Relaxed crystal structures

SrHfS3 (Pnma), relaxed in r2SCAN+rVV10:
{"group": "Pnma", "cell": {"a": 8.527, "b": 3.792, "c": 13.865}, "sites": [["Sr", "4c", 0.436, 0.25, 0.8213], ["Hf", "4c", 0.1707, 0.25, 0.0569], ["S", "4c", 0.291, 0.25, 0.2157], ["S", "4c", 0.1637, 0.25, 0.4876], ["S", "4c", 0.017, 0.25, 0.8943]]}

SrHfSeS2 (Pnma), relaxed in r2SCAN+rVV10:
{"group": "Pnma", "cell": {"a": 8.773, "b": 3.857, "c": 13.943}, "sites": [["Sr", "4c", 0.4511, 0.25, 0.8164], ["Hf", "4c", 0.1644, 0.25, 0.0591], ["S", "4c", 0.2802, 0.25, 0.2175], ["Se", "4c", 0.1614, 0.25, 0.4847], ["S", "4c", 0.0142, 0.25, 0.8964]]}

PbHfS3 (Pnma), relaxed in r2SCAN+rVV10:
{"group": "Pnma", "cell": {"a": 9.01, "b": 3.749, "c": 13.906}, "sites": [["Pb", "4c", 0.514, 0.25, 0.8255], ["Hf", "4c", 0.1663, 0.25, 0.0502], ["S", "4c", 0.2733, 0.25, 0.2152], ["S", "4c", 0.1688, 0.25, 0.4902], ["S", "4c", 0.0119, 0.25, 0.8949]]}

BaHfSeS2 (Pnma), relaxed in r2SCAN:
{"group": "Pnma", "cell": {"a": 7.005, "b": 10.513, "c": 6.974}, "sites": [["Ba", "4c", 0.0363, 0.25, 0.9764], ["Hf", "4b", 0, 0, 0.5], ["Se", "4c", 0.5046, 0.25, 0.0543], ["S", "8d", 0.2945, 0.0246, 0.7059]]}

CaHfS3 (Pnma), relaxed in r2SCAN+rVV10:
{"group": "Pnma", "cell": {"a": 8.327, "b": 3.697, "c": 13.825}, "sites": [["Ca", "4c", 0.4056, 0.25, 0.8016], ["Hf", "4c", 0.1907, 0.25, 0.0463], ["S", "4c", 0.3202, 0.25, 0.206], ["S", "4c", 0.161, 0.25, 0.4607], ["S", "4c", -0.0019, 0.25, 0.8956]]}
